Relaxed structures from a DFT study of Al at the coincidence interface of Ir(111) with N-terminated TiN(111)

They can include metastable forms and reference structures, such as a clean host or a free molecule. Learned potentials proposed many of the starting structures, and made any amorphous part.

A periodic cell (AlIr92N52Ti39), relaxed in r2SCAN with the first 42 atoms held:
184
Lattice="10.8748 0 0 -5.4374 9.4178 0 0.0246 1.0838 21.7513" pbc="T T T"
Ti 7.55 0.943 17.796
Ti -0.409 1.743 17.827
Ti 2.505 2.425 17.762
Ti 5.468 3.04 17.786
Ti 0.479 4.67 17.812
Ti 3.389 5.272 17.8
Ti 1.255 7.512 17.805
Ti 4.16 8.182 17.803
Ti -3.866 8.955 17.81
Ti -0.899 9.644 17.826
Ti 8.428 3.881 17.874
Ti 6.262 5.952 17.871
Ti -1.74 6.808 17.893
N 5.825 1.366 18.747
N 0.884 2.955 18.691
N 3.794 3.553 18.684
N -2.586 10.158 18.69
N 8.801 2.199 18.814
N 6.695 4.219 18.769
N -1.159 5.136 18.775
N 1.765 5.807 18.752
N 4.616 6.474 18.802
N -3.465 7.292 18.777
N -0.461 7.974 18.8
N 5.375 9.483 18.754
N 2.506 8.688 18.97
Ir 9.23 3.09 20.644
Ir 5.172 5.687 20.643
Ir -1.414 7.909 20.645
Ir 1.109 3.146 20.675
Ir 3.842 3.274 20.67
Ir 6.533 3.368 20.664
Ir -0.319 5.431 20.665
Ir 2.393 5.567 20.666
Ir 1.184 7.924 20.712
Ir 3.858 7.929 20.713
Ir 6.763 7.881 20.669
Ir 2.51 10.25 20.707
Ir 5.287 10.157 20.667
Ir -2.848 10.258 20.674
Ir -0.138 10.369 20.663
Ir 7.953 5.562 20.823
Ir -0.233 1.307 1.115
Ir 2.491 1.341 1.104
Ir 7.892 1.317 1.108
Ir 5.186 1.369 1.111
Ir -1.6 3.643 1.148
Ir 1.109 3.661 1.113
Ir 3.825 3.705 1.115
Ir 6.525 3.717 1.149
Ir -0.198 6.026 1.111
Ir 2.487 6.03 1.143
Ir 5.218 6.077 1.109
Ir -4.263 8.4 1.113
Ir -1.558 8.413 1.117
Ir 1.128 8.407 1.141
Ir 3.865 8.393 1.142
Ir -2.893 6.065 1.153
Ir 1.127 0.56 3.332
Ir 3.836 0.562 3.348
Ir 6.564 0.55 3.321
Ir 9.285 0.55 3.338
Ir -0.238 2.904 3.334
Ir 2.479 2.91 3.344
Ir 7.921 2.899 3.337
Ir 1.136 5.258 3.335
Ir 3.861 5.269 3.343
Ir 6.579 5.257 3.33
Ir -2.945 7.615 3.35
Ir 2.495 7.612 3.341
Ir 5.225 7.614 3.33
Ir 5.211 2.902 3.351
Ir -1.587 5.253 3.364
Ir -0.22 7.622 3.351
Ir 6.572 6.82 5.548
Ir 1.126 2.126 5.577
Ir 3.838 2.128 5.566
Ir 6.555 2.117 5.563
Ir 9.284 2.11 5.559
Ir -0.214 4.479 5.563
Ir 2.498 4.489 5.555
Ir 5.219 4.467 5.56
Ir 7.945 4.465 5.573
Ir -1.578 6.832 5.554
Ir 1.145 6.84 5.556
Ir 3.864 6.827 5.573
Ir -2.962 9.191 5.566
Ir -0.245 9.19 5.564
Ir 2.483 9.187 5.566
Ir 5.202 9.182 5.559
Ir -0.264 1.34 7.785
Ir 7.906 1.314 7.774
Ir 2.439 1.375 7.814
Ir 5.158 1.356 7.781
Ir 6.589 3.65 7.808
Ir -1.551 3.687 7.793
Ir 3.884 3.706 7.762
Ir 1.195 3.757 7.8
Ir -2.933 6.02 7.751
Ir 5.23 5.972 7.782
Ir -0.226 6.063 7.787
Ir 2.523 6.095 7.783
Ir -4.35 8.375 7.775
Ir -1.64 8.405 7.785
Ir 1.106 8.43 7.785
Ir 3.858 8.403 7.78
Ir 6.381 0.711 9.944
Ir 8.154 2.7 9.946
Ir 0 2.93 9.939
Ir 2.754 3.133 9.937
Ir 6.754 5.041 9.949
Ir 1.249 5.391 9.939
Ir 5.105 7.335 9.948
Ir -3.028 7.524 9.932
Ir -0.31 7.704 9.928
Ir 2.493 7.883 9.938
Ir 3.593 0.561 9.975
Al -1.466 5.247 10.018
Ir -4.645 9.794 9.962
N 3.73 3.61 11.662
N 4.627 6.562 11.741
N 5.913 1.405 11.765
N 8.752 2.16 11.777
N 0.767 2.873 11.806
N 6.674 4.398 11.814
N 1.655 5.759 11.847
N 2.555 8.674 11.765
N 5.435 9.458 11.766
N 2.971 0.675 11.868
N -1.312 5.093 11.9
N -3.308 7.26 11.895
N -0.382 7.923 11.904
Ti 4.24 1.923 12.618
Ti 4.95 4.847 12.626
Ti 7.096 2.687 12.716
Ti 2.07 4.046 12.68
Ti 2.936 6.994 12.732
Ti 1.272 1.169 12.761
Ti -0.885 3.368 12.763
Ti 7.907 5.578 12.842
Ti 0.001 6.227 12.783
Ti 5.858 7.759 12.762
Ti -2.03 8.425 12.804
Ti 0.899 9.153 12.778
Ti 3.773 9.91 12.792
N 5.431 3.125 14.046
N 7.531 0.952 14.08
N -0.431 1.701 14.082
N 2.505 2.42 14.059
N 8.351 3.857 14.116
N 0.41 4.586 14.11
N 3.365 5.301 14.05
N 6.266 6.041 14.111
N 1.269 7.475 14.107
N 4.19 8.207 14.073
N -3.77 8.935 14.113
N -0.825 9.653 14.099
N -1.678 6.758 14.156
Ti 3.781 3.62 15.217
Ti 5.861 1.401 15.263
Ti 8.743 2.157 15.297
Ti 0.802 2.905 15.264
Ti 6.681 4.332 15.302
Ti -1.267 5.078 15.333
Ti 1.718 5.801 15.28
Ti 4.625 6.538 15.278
Ti -3.367 7.266 15.331
Ti -0.389 7.946 15.326
Ti 2.529 8.675 15.296
Ti 5.399 9.444 15.292
Ti -2.505 10.144 15.263
N 1.244 1.216 16.447
N 4.183 1.918 16.432
N 2.109 4.106 16.435
N 7.108 2.636 16.485
N -0.84 3.385 16.484
N 5.02 4.816 16.462
N 7.938 5.55 16.526
N 0.02 6.285 16.496
N 2.933 7 16.498
N 5.833 7.73 16.495
N -2.097 8.45 16.487
N 0.845 9.168 16.501
N 3.756 9.897 16.508

A periodic cell (AlIr92N52Ti39), relaxed in r2SCAN with the first 42 atoms held:
184
Lattice="10.8748 0 0 -5.4374 9.4178 0 0.0246 1.0838 21.7513" pbc="T T T"
Ti 7.55 0.943 17.796
Ti -0.409 1.743 17.827
Ti 2.505 2.425 17.762
Ti 5.468 3.04 17.786
Ti 0.479 4.67 17.812
Ti 3.389 5.272 17.8
Ti 1.255 7.512 17.805
Ti 4.16 8.182 17.803
Ti -3.866 8.955 17.81
Ti -0.899 9.644 17.826
Ti 8.428 3.881 17.874
Ti 6.262 5.952 17.871
Ti -1.74 6.808 17.893
N 5.825 1.366 18.747
N 0.884 2.955 18.691
N 3.794 3.553 18.684
N -2.586 10.158 18.69
N 8.801 2.199 18.814
N 6.695 4.219 18.769
N -1.159 5.136 18.775
N 1.765 5.807 18.752
N 4.616 6.474 18.802
N -3.465 7.292 18.777
N -0.461 7.974 18.8
N 5.375 9.483 18.754
N 2.506 8.688 18.97
Ir 9.23 3.09 20.644
Ir 5.172 5.687 20.643
Ir -1.414 7.909 20.645
Ir 1.109 3.146 20.675
Ir 3.842 3.274 20.67
Ir 6.533 3.368 20.664
Ir -0.319 5.431 20.665
Ir 2.393 5.567 20.666
Ir 1.184 7.924 20.712
Ir 3.858 7.929 20.713
Ir 6.763 7.881 20.669
Ir 2.51 10.25 20.707
Ir 5.287 10.157 20.667
Ir -2.848 10.258 20.674
Ir -0.138 10.369 20.663
Ir 7.953 5.562 20.823
Ir -0.229 1.307 1.119
Ir 2.491 1.342 1.105
Ir 7.894 1.318 1.109
Ir 5.186 1.37 1.111
Ir -1.599 3.643 1.15
Ir 1.107 3.659 1.115
Ir 3.825 3.706 1.115
Ir 6.525 3.718 1.149
Ir -0.199 6.028 1.11
Ir 2.486 6.028 1.14
Ir 5.219 6.076 1.107
Ir -4.262 8.403 1.112
Ir -1.558 8.414 1.118
Ir 1.124 8.408 1.139
Ir 3.867 8.397 1.135
Ir -2.893 6.066 1.154
Ir 9.28 0.545 3.339
Ir 1.13 0.558 3.345
Ir 3.838 0.562 3.345
Ir 6.563 0.552 3.319
Ir -0.241 2.909 3.346
Ir 2.48 2.912 3.342
Ir 7.92 2.898 3.34
Ir 1.138 5.263 3.332
Ir 3.862 5.272 3.341
Ir 6.578 5.258 3.333
Ir -2.947 7.614 3.349
Ir 2.5 7.615 3.322
Ir 5.221 7.618 3.319
Ir 5.211 2.903 3.353
Ir -1.59 5.256 3.358
Ir -0.218 7.623 3.358
Ir 1.131 2.129 5.577
Ir 3.838 2.126 5.567
Ir 6.554 2.113 5.57
Ir 9.284 2.115 5.565
Ir -0.213 4.475 5.551
Ir 2.5 4.491 5.551
Ir 5.217 4.467 5.558
Ir 7.943 4.466 5.576
Ir -1.581 6.836 5.553
Ir 1.137 6.841 5.559
Ir 3.86 6.829 5.566
Ir 6.577 6.821 5.558
Ir -2.967 9.195 5.56
Ir -0.247 9.19 5.564
Ir 2.487 9.189 5.559
Ir 5.202 9.183 5.56
Ir -0.256 1.338 7.785
Ir 7.906 1.303 7.789
Ir 2.439 1.371 7.814
Ir 5.148 1.352 7.795
Ir 6.578 3.645 7.795
Ir -1.55 3.669 7.776
Ir 3.878 3.706 7.758
Ir 1.196 3.756 7.791
Ir -2.925 6.019 7.774
Ir 5.225 5.975 7.778
Ir -0.211 6.075 7.756
Ir 2.526 6.101 7.787
Ir -4.34 8.383 7.78
Ir -1.618 8.405 7.795
Ir 1.096 8.434 7.781
Ir 3.861 8.404 7.769
Ir 6.367 0.695 9.941
Ir 8.169 2.702 9.949
Ir 0.018 2.943 9.948
Ir 2.739 3.142 9.945
Ir 6.698 5.058 9.938
Ir -1.505 5.248 9.934
Ir 1.227 5.444 9.93
Ir -3.032 7.512 9.931
Ir 2.503 7.877 9.931
Ir 3.599 0.581 9.967
Ir 5.089 7.338 9.953
Al -0.334 7.705 10.018
Ir -4.656 9.788 9.966
N 3.722 3.616 11.663
N 4.62 6.564 11.749
N 5.91 1.404 11.761
N 8.749 2.156 11.78
N 0.771 2.878 11.809
N 6.661 4.396 11.803
N 1.638 5.767 11.847
N 2.546 8.676 11.758
N 5.433 9.457 11.768
N 2.974 0.675 11.862
N -1.295 5.098 11.914
N -3.313 7.268 11.895
N -0.367 7.906 11.898
Ti 4.234 1.929 12.614
Ti 4.942 4.849 12.632
Ti 7.091 2.692 12.717
Ti 2.064 4.055 12.694
Ti 2.923 6.996 12.725
Ti 1.269 1.174 12.757
Ti -0.888 3.364 12.769
Ti 7.906 5.58 12.813
Ti 0.001 6.231 12.835
Ti 5.85 7.761 12.766
Ti -2.025 8.427 12.784
Ti 0.888 9.156 12.774
Ti 3.768 9.91 12.794
N 5.429 3.126 14.044
N 7.528 0.951 14.079
N -0.429 1.697 14.083
N 2.507 2.419 14.059
N 8.35 3.858 14.11
N 0.41 4.582 14.12
N 3.362 5.305 14.052
N 6.268 6.04 14.107
N 1.274 7.478 14.116
N 4.19 8.208 14.074
N -3.766 8.935 14.11
N -0.825 9.651 14.096
N -1.677 6.759 14.156
Ti 3.785 3.616 15.219
Ti 5.864 1.403 15.263
Ti 8.744 2.154 15.296
Ti 0.801 2.908 15.264
Ti 6.683 4.336 15.296
Ti -1.269 5.074 15.337
Ti 1.723 5.8 15.29
Ti 4.621 6.537 15.279
Ti -3.363 7.262 15.325
Ti -0.391 7.948 15.33
Ti 2.531 8.675 15.296
Ti 5.404 9.443 15.292
Ti -2.506 10.145 15.258
N 1.245 1.214 16.447
N 4.183 1.918 16.431
N 2.11 4.104 16.437
N 7.108 2.636 16.483
N -0.841 3.385 16.486
N 5.021 4.816 16.461
N 7.937 5.55 16.526
N 0.019 6.285 16.497
N 2.935 7 16.501
N 5.833 7.73 16.493
N -2.096 8.45 16.485
N 0.845 9.168 16.502
N 3.756 9.899 16.508

A periodic cell (AlIr92N52Ti39), relaxed in r2SCAN with the first 42 atoms held:
184
Lattice="10.8748 0 0 -5.4374 9.4178 0 0.0246 1.0838 21.7513" pbc="T T T"
Ti 7.55 0.943 17.796
Ti -0.409 1.743 17.827
Ti 2.505 2.425 17.762
Ti 5.468 3.04 17.786
Ti 0.479 4.67 17.812
Ti 3.389 5.272 17.8
Ti 1.255 7.512 17.805
Ti 4.16 8.182 17.803
Ti -3.866 8.955 17.81
Ti -0.899 9.644 17.826
Ti 8.428 3.881 17.874
Ti 6.262 5.952 17.871
Ti -1.74 6.808 17.893
N 5.825 1.366 18.747
N 0.884 2.955 18.691
N 3.794 3.553 18.684
N -2.586 10.158 18.69
N 8.801 2.199 18.814
N 6.695 4.219 18.769
N -1.159 5.136 18.775
N 1.765 5.807 18.752
N 4.616 6.474 18.802
N -3.465 7.292 18.777
N -0.461 7.974 18.8
N 5.375 9.483 18.754
N 2.506 8.688 18.97
Ir 9.23 3.09 20.644
Ir 5.172 5.687 20.643
Ir -1.414 7.909 20.645
Ir 1.109 3.146 20.675
Ir 3.842 3.274 20.67
Ir 6.533 3.368 20.664
Ir -0.319 5.431 20.665
Ir 2.393 5.567 20.666
Ir 1.184 7.924 20.712
Ir 3.858 7.929 20.713
Ir 6.763 7.881 20.669
Ir 2.51 10.25 20.707
Ir 5.287 10.157 20.667
Ir -2.848 10.258 20.674
Ir -0.138 10.369 20.663
Ir 7.953 5.562 20.823
Ir -0.23 1.309 1.114
Ir 2.491 1.343 1.101
Ir 7.891 1.319 1.107
Ir 5.186 1.371 1.107
Ir -1.599 3.64 1.149
Ir 1.11 3.661 1.111
Ir 3.825 3.705 1.12
Ir 6.525 3.717 1.147
Ir -0.196 6.026 1.119
Ir 2.488 6.029 1.137
Ir 5.218 6.075 1.106
Ir -4.263 8.402 1.111
Ir -1.561 8.417 1.124
Ir 1.127 8.409 1.138
Ir 3.867 8.393 1.135
Ir -2.901 6.061 1.159
Ir 9.286 0.544 3.327
Ir 1.131 0.559 3.334
Ir 3.84 0.553 3.332
Ir 6.566 0.551 3.324
Ir -0.234 2.904 3.336
Ir 2.485 2.911 3.35
Ir 7.924 2.897 3.342
Ir 1.131 5.263 3.322
Ir 3.86 5.269 3.344
Ir 6.581 5.256 3.333
Ir -2.945 7.612 3.349
Ir 2.501 7.614 3.329
Ir 5.223 7.615 3.32
Ir 5.209 2.9 3.355
Ir -1.586 5.253 3.357
Ir -0.215 7.622 3.354
Ir 1.14 2.128 5.576
Ir 3.835 2.134 5.574
Ir 6.552 2.122 5.572
Ir 9.291 2.118 5.565
Ir -0.199 4.481 5.558
Ir 2.511 4.479 5.563
Ir 5.221 4.467 5.554
Ir 7.948 4.47 5.57
Ir -1.575 6.835 5.554
Ir 1.144 6.836 5.557
Ir 3.868 6.818 5.572
Ir 6.584 6.816 5.553
Ir -2.951 9.191 5.56
Ir -0.245 9.199 5.562
Ir 2.49 9.187 5.564
Ir 5.209 9.182 5.559
Ir -0.246 1.339 7.779
Ir 7.913 1.316 7.783
Ir 2.447 1.359 7.811
Ir 5.157 1.374 7.783
Ir 6.609 3.649 7.785
Ir -1.535 3.665 7.778
Al 3.926 3.746 7.845
Ir 1.204 3.756 7.781
Ir -2.927 6.01 7.769
Ir 5.232 5.983 7.772
Ir -0.196 6.08 7.772
Ir 2.526 6.106 7.77
Ir -4.337 8.388 7.776
Ir -1.63 8.42 7.782
Ir 1.12 8.444 7.781
Ir 3.871 8.399 7.778
Ir 6.395 0.713 9.94
Ir 0.026 2.924 9.943
Ir 2.758 3.101 9.901
Ir 6.705 5.063 9.932
Ir -1.484 5.218 9.935
Ir 1.237 5.401 9.929
Ir -3.044 7.526 9.936
Ir -0.28 7.712 9.931
Ir 2.504 7.882 9.941
Ir 3.606 0.562 9.968
Ir 8.182 2.707 9.955
Ir 5.098 7.339 9.954
Ir -4.65 9.79 9.966
N 3.729 3.609 11.655
N 4.623 6.561 11.747
N 5.91 1.406 11.762
N 8.746 2.155 11.792
N 0.742 2.864 11.826
N 6.661 4.399 11.803
N 1.649 5.757 11.843
N 2.557 8.675 11.771
N 5.431 9.458 11.773
N 2.97 0.675 11.865
N -1.301 5.087 11.914
N -3.316 7.272 11.899
N -0.378 7.925 11.904
Ti 4.233 1.929 12.612
Ti 4.942 4.845 12.629
Ti 7.087 2.691 12.712
Ti 2.069 4.039 12.656
Ti 2.929 6.991 12.73
Ti 1.268 1.172 12.758
Ti -0.895 3.361 12.782
Ti 7.9 5.581 12.812
Ti 0.001 6.228 12.799
Ti 5.85 7.759 12.765
Ti -2.028 8.431 12.802
Ti 0.899 9.157 12.773
Ti 3.77 9.91 12.798
N 5.427 3.125 14.043
N 3.362 5.3 14.049
N 7.527 0.952 14.083
N -0.434 1.695 14.093
N 2.504 2.42 14.057
N 8.345 3.86 14.116
N 0.409 4.584 14.116
N 6.266 6.041 14.108
N 1.27 7.477 14.109
N 4.189 8.205 14.079
N -3.772 8.937 14.116
N -0.826 9.652 14.101
N -1.679 6.758 14.154
Ti 3.779 3.619 15.214
Ti 5.859 1.401 15.263
Ti 8.74 2.155 15.303
Ti 0.801 2.908 15.264
Ti 6.681 4.335 15.298
Ti -1.271 5.08 15.335
Ti 1.716 5.797 15.281
Ti 4.623 6.538 15.282
Ti -3.364 7.261 15.327
Ti -0.389 7.945 15.328
Ti 2.527 8.673 15.299
Ti 5.401 9.443 15.297
Ti -2.506 10.142 15.263
N 1.244 1.216 16.448
N 4.181 1.919 16.431
N 2.108 4.105 16.435
N 7.105 2.636 16.485
N -0.842 3.385 16.485
N 5.019 4.816 16.46
N 7.937 5.55 16.527
N 0.018 6.284 16.497
N 2.933 6.999 16.499
N 5.833 7.728 16.495
N -2.098 8.451 16.486
N 0.844 9.168 16.502
N 3.754 9.897 16.509

A slab (AlIr93N52Ti39), relaxed in r2SCAN with the first 42 atoms held:
185
Lattice="10.8748 0 0 -5.4374 9.4178 0 0 0 32.82" pbc="T T F"
Ti 7.55 0.943 12.436
Ti 2.505 2.425 12.401
Ti 5.468 3.04 12.425
Ti 3.389 5.272 12.439
Ti 1.255 7.512 12.445
Ti 4.16 8.182 12.442
Ti -3.866 8.955 12.449
Ti 4.538 0.226 12.466
Ti -0.409 1.743 12.467
Ti 8.428 3.881 12.514
Ti 0.479 4.67 12.451
Ti 6.262 5.952 12.511
Ti -1.74 6.808 12.533
N 2.851 0.74 13.329
N 0.884 2.955 13.33
N 3.794 3.553 13.324
N 10.812 0.065 13.394
N 5.825 1.366 13.387
N 6.695 4.219 13.409
N -1.159 5.136 13.415
N 1.765 5.807 13.392
N 4.616 6.474 13.442
N -3.465 7.292 13.416
N -0.461 7.974 13.44
N 8.801 2.199 13.454
N 2.506 8.688 13.609
Ir -0.15 0.739 15.307
Ir 2.589 0.84 15.314
Ir 7.947 0.832 15.347
Ir 5.299 0.951 15.302
Ir -1.645 3.09 15.284
Ir 1.109 3.146 15.314
Ir 3.842 3.274 15.309
Ir 6.533 3.368 15.304
Ir -0.319 5.431 15.304
Ir 2.393 5.567 15.305
Ir 5.172 5.687 15.282
Ir -4.112 7.881 15.308
Ir -1.414 7.909 15.284
Ir 1.184 7.924 15.351
Ir 3.858 7.929 15.352
Ir -2.922 5.562 15.462
Al 6.283 6.036 5.585
N 6.67 4.456 6.421
N 4.716 6.485 6.417
N -3.426 7.164 6.429
N 2.918 0.691 6.478
N 5.864 1.456 6.479
N 8.761 2.196 6.488
N 0.832 2.901 6.486
N 3.773 3.614 6.534
N 1.7 5.804 6.482
N -0.434 7.962 6.487
N 2.518 8.681 6.48
N 5.428 9.415 6.541
N -1.255 5.081 6.551
Ti 7.088 2.679 7.222
Ti 2.959 7.002 7.219
Ti -2.1 8.427 7.231
Ti 0.837 9.168 7.246
Ti 9.163 0.509 7.265
Ti 1.263 1.229 7.259
Ti 4.178 1.886 7.251
Ti -0.832 3.364 7.277
Ti 2.073 4.102 7.259
Ti 0.041 6.289 7.273
Ti 4.923 4.734 7.475
Ti -2.793 5.519 7.494
Ti 5.823 7.867 7.479
N 4.596 0.24 8.735
N 7.535 0.958 8.742
N 5.457 3.141 8.742
N 3.364 5.32 8.737
N 1.247 7.483 8.742
N 4.182 8.193 8.744
N -0.428 1.708 8.764
N 2.498 2.396 8.758
N 8.354 3.874 8.763
N 0.431 4.592 8.771
N -1.69 6.763 8.766
N -3.766 8.911 8.752
N 6.282 6.027 8.858
Ti 10.824 0.046 9.944
Ti 2.897 0.687 9.882
Ti 5.83 1.406 9.885
Ti 8.75 2.194 9.924
Ti 0.82 2.912 9.888
Ti 3.765 3.59 9.918
Ti 1.739 5.796 9.9
Ti -0.391 7.924 9.918
Ti 2.524 8.702 9.904
Ti 6.697 4.343 9.97
Ti -1.22 5.085 9.975
Ti 4.624 6.531 9.968
Ti -3.369 7.23 9.983
N 9.183 0.482 11.141
N 1.241 1.216 11.089
N 4.184 1.903 11.079
N 7.115 2.627 11.121
N -0.836 3.381 11.123
N 2.097 4.108 11.085
N 5.019 4.812 11.123
N 0.021 6.298 11.132
N 2.927 7.011 11.133
N 5.833 7.738 11.14
N -2.096 8.449 11.116
N 0.843 9.166 11.123
N -2.92 5.551 11.173
Ir 1.194 0.07 17.504
Ir 3.9 0.081 17.517
Ir 6.589 0.085 17.528
Ir 9.325 0.067 17.526
Ir -0.205 2.396 17.505
Ir 2.515 2.422 17.495
Ir 7.918 2.413 17.497
Ir 5.212 2.458 17.502
Ir -1.571 4.73 17.542
Ir 1.134 4.747 17.505
Ir 3.847 4.792 17.509
Ir 6.551 4.808 17.538
Ir -0.176 7.116 17.514
Ir 2.505 7.12 17.531
Ir -2.877 7.151 17.546
Ir 5.237 7.165 17.499
Ir 1.154 1.64 19.725
Ir 3.871 1.649 19.742
Ir 6.589 1.649 19.716
Ir 9.307 1.636 19.722
Ir -0.212 3.99 19.728
Ir 2.508 3.991 19.735
Ir 5.232 4 19.744
Ir 7.946 3.992 19.731
Ir -1.57 6.346 19.748
Ir 1.156 6.342 19.734
Ir 6.586 6.349 19.732
Ir 3.869 6.354 19.733
Ir -2.922 8.696 19.74
Ir -0.191 8.711 19.742
Ir 2.517 8.702 19.721
Ir 5.237 8.703 19.714
Ir -0.212 0.857 21.95
Ir -4.28 7.925 21.947
Ir 2.509 0.865 21.963
Ir 5.24 0.856 21.959
Ir 7.952 0.856 21.954
Ir -1.572 3.207 21.956
Ir 1.16 3.209 21.956
Ir 3.871 3.204 21.972
Ir 6.577 3.215 21.953
Ir -2.925 5.564 21.961
Ir -0.203 5.553 21.963
Ir 2.511 5.573 21.967
Ir 5.232 5.567 21.972
Ir -1.567 7.915 21.976
Ir 1.162 7.924 21.963
Ir 3.875 7.912 21.953
Ir 1.129 0.07 24.147
Ir 3.888 0.074 24.145
Ir 1.171 4.789 24.148
Ir -2.929 7.136 24.138
Ir -0.195 7.145 24.143
Ir 6.605 0.082 24.161
Ir 9.309 0.077 24.175
Ir -0.241 2.409 24.188
Ir 2.527 2.435 24.16
Ir 7.948 2.425 24.18
Ir 5.225 2.47 24.198
Ir -1.583 4.763 24.152
Ir 3.876 4.785 24.199
Ir 6.537 4.777 24.197
Ir 2.547 7.112 24.194
Ir 5.203 7.097 24.191
Ir 1.17 1.605 26.299
Ir 3.84 1.61 26.306
Ir 6.614 1.672 26.287
Ir 2.381 3.921 26.294
Ir -0.231 4.032 26.299
Ir 7.919 3.964 26.29
Ir 1.108 6.341 26.303
Ir -1.554 6.35 26.324
Ir 6.704 6.421 26.292
Ir -2.919 8.716 26.327
Ir -0.172 8.724 26.328
Ir 2.551 8.711 26.286
Ir 5.187 8.698 26.289

A slab (AlIr92N52Ti39), relaxed in r2SCAN with the first 42 atoms held:
184
Lattice="10.8748 0 0 -5.4374 9.4178 0 0 0 32.82" pbc="T T F"
Ti 7.55 0.943 12.436
Ti 2.505 2.425 12.401
Ti 5.468 3.04 12.425
Ti 3.389 5.272 12.439
Ti 1.255 7.512 12.445
Ti 4.16 8.182 12.442
Ti -3.866 8.955 12.449
Ti 4.538 0.226 12.466
Ti -0.409 1.743 12.467
Ti 8.428 3.881 12.514
Ti 0.479 4.67 12.451
Ti 6.262 5.952 12.511
Ti -1.74 6.808 12.533
N 2.851 0.74 13.329
N 0.884 2.955 13.33
N 3.794 3.553 13.324
N 10.812 0.065 13.394
N 5.825 1.366 13.387
N 6.695 4.219 13.409
N -1.159 5.136 13.415
N 1.765 5.807 13.392
N 4.616 6.474 13.442
N -3.465 7.292 13.416
N -0.461 7.974 13.44
N 8.801 2.199 13.454
N 2.506 8.688 13.609
Ir -0.15 0.739 15.307
Ir 2.589 0.84 15.314
Ir 7.947 0.832 15.347
Ir 5.299 0.951 15.302
Ir -1.645 3.09 15.284
Ir 1.109 3.146 15.314
Ir 3.842 3.274 15.309
Ir 6.533 3.368 15.304
Ir -0.319 5.431 15.304
Ir 2.393 5.567 15.305
Ir 5.172 5.687 15.282
Ir -4.112 7.881 15.308
Ir -1.414 7.909 15.284
Ir 1.184 7.924 15.351
Ir 3.858 7.929 15.352
Ir -2.922 5.562 15.462
N 2.925 0.715 6.504
N 5.857 1.442 6.509
N 8.781 2.174 6.516
N 0.831 2.898 6.504
N 3.768 3.619 6.501
N 6.696 4.344 6.516
N -1.258 5.071 6.519
N 1.671 5.795 6.51
N 4.605 6.517 6.514
N -3.348 7.238 6.519
N -0.422 7.961 6.517
N 2.509 8.69 6.512
N 5.434 9.413 6.512
Ti 1.253 1.207 7.239
Ti 4.18 1.926 7.234
Ti 2.092 4.101 7.236
Ti 5.021 4.828 7.249
Ti 2.931 7 7.25
Ti 9.198 0.483 7.252
Ti 7.104 2.654 7.256
Ti -0.841 3.379 7.256
Ti -2.929 5.551 7.268
Ti 0.001 6.269 7.261
Ti 5.859 7.729 7.259
Ti -2.091 8.445 7.256
Ti 0.834 9.168 7.252
N 4.594 0.233 8.787
N 7.529 0.962 8.792
N -0.42 1.693 8.787
N 2.508 2.41 8.778
N 5.444 3.137 8.788
N 8.366 3.868 8.808
N 0.41 4.591 8.793
N 3.35 5.306 8.783
N 6.28 6.029 8.807
N -1.681 6.755 8.811
N 1.252 7.483 8.794
N 4.181 8.206 8.792
N -3.766 8.923 8.794
Ti 10.839 0.026 9.909
Ti 2.919 0.706 9.874
Ti 5.849 1.399 9.902
Ti 8.75 2.167 9.926
Ti 0.819 2.911 9.877
Ti 3.782 3.62 9.865
Ti 6.695 4.334 9.918
Ti -1.253 5.077 9.928
Ti 1.712 5.805 9.904
Ti 4.616 6.545 9.922
Ti -3.357 7.245 9.926
Ti -0.401 7.939 9.931
Ti 2.511 8.686 9.914
N 9.194 0.479 11.139
N 1.239 1.211 11.084
N 4.182 1.914 11.078
N 7.116 2.635 11.124
N -0.84 3.385 11.118
N 2.102 4.109 11.08
N 5.027 4.821 11.108
N 0.012 6.288 11.13
N 2.932 7.006 11.136
N 5.836 7.729 11.127
N -2.101 8.445 11.119
N 0.84 9.166 11.138
N -2.93 5.551 11.16
Ir 1.195 0.069 17.504
Ir 3.902 0.08 17.517
Ir 6.59 0.082 17.527
Ir 9.327 0.067 17.527
Ir -0.203 2.394 17.515
Ir 2.515 2.421 17.496
Ir 7.922 2.41 17.498
Ir 5.213 2.455 17.501
Ir -1.569 4.727 17.542
Ir 1.135 4.744 17.504
Ir 3.848 4.79 17.509
Ir 6.553 4.806 17.538
Ir -2.874 7.15 17.544
Ir -0.174 7.114 17.513
Ir 2.507 7.117 17.529
Ir 5.239 7.163 17.5
Ir 1.159 1.637 19.737
Ir 3.875 1.644 19.74
Ir 6.589 1.646 19.712
Ir 9.304 1.63 19.733
Ir -0.211 3.989 19.738
Ir 2.513 3.989 19.734
Ir 5.235 3.997 19.741
Ir 7.947 3.99 19.729
Ir -1.568 6.345 19.747
Ir 1.158 6.34 19.732
Ir 6.589 6.347 19.73
Ir 3.872 6.351 19.73
Ir -2.918 8.692 19.739
Ir -0.19 8.707 19.747
Ir 2.517 8.697 19.717
Ir 5.24 8.7 19.712
Ir 2.501 0.866 21.948
Ir 7.962 0.856 21.943
Ir -0.2 5.536 21.946
Ir -4.276 7.923 21.948
Ir -0.211 0.851 21.958
Ir 5.241 0.851 21.961
Ir -1.572 3.201 21.964
Ir 1.167 3.208 21.963
Ir 3.875 3.199 21.971
Ir 6.581 3.208 21.951
Ir -2.919 5.56 21.962
Ir 2.514 5.569 21.965
Ir 5.236 5.563 21.97
Ir -1.563 7.911 21.98
Ir 1.162 7.919 21.965
Ir 3.877 7.911 21.951
Ir 1.139 0.073 24.141
Ir -1.57 4.758 24.147
Ir 1.166 4.794 24.141
Ir -2.918 7.134 24.14
Ir 3.903 0.061 24.154
Ir 6.598 0.069 24.159
Ir 9.305 0.078 24.176
Ir -0.231 2.407 24.205
Ir 2.536 2.418 24.156
Ir 7.954 2.409 24.18
Ir 5.234 2.456 24.194
Ir 3.879 4.781 24.192
Ir 6.549 4.768 24.185
Ir -0.193 7.15 24.151
Ir 2.546 7.115 24.189
Ir 5.209 7.1 24.178
Ir 1.21 1.598 26.301
Ir 3.903 1.632 26.312
Ir 6.584 1.664 26.303
Ir 2.387 3.917 26.292
Ir 7.916 3.958 26.288
Ir -0.211 4.058 26.3
Ir -1.579 6.321 26.331
Ir 1.167 6.375 26.309
Ir 6.696 6.408 26.289
Ir -2.95 8.696 26.334
Ir 2.537 8.676 26.302
Ir 5.189 8.688 26.288
Al -0.254 8.672 26.425
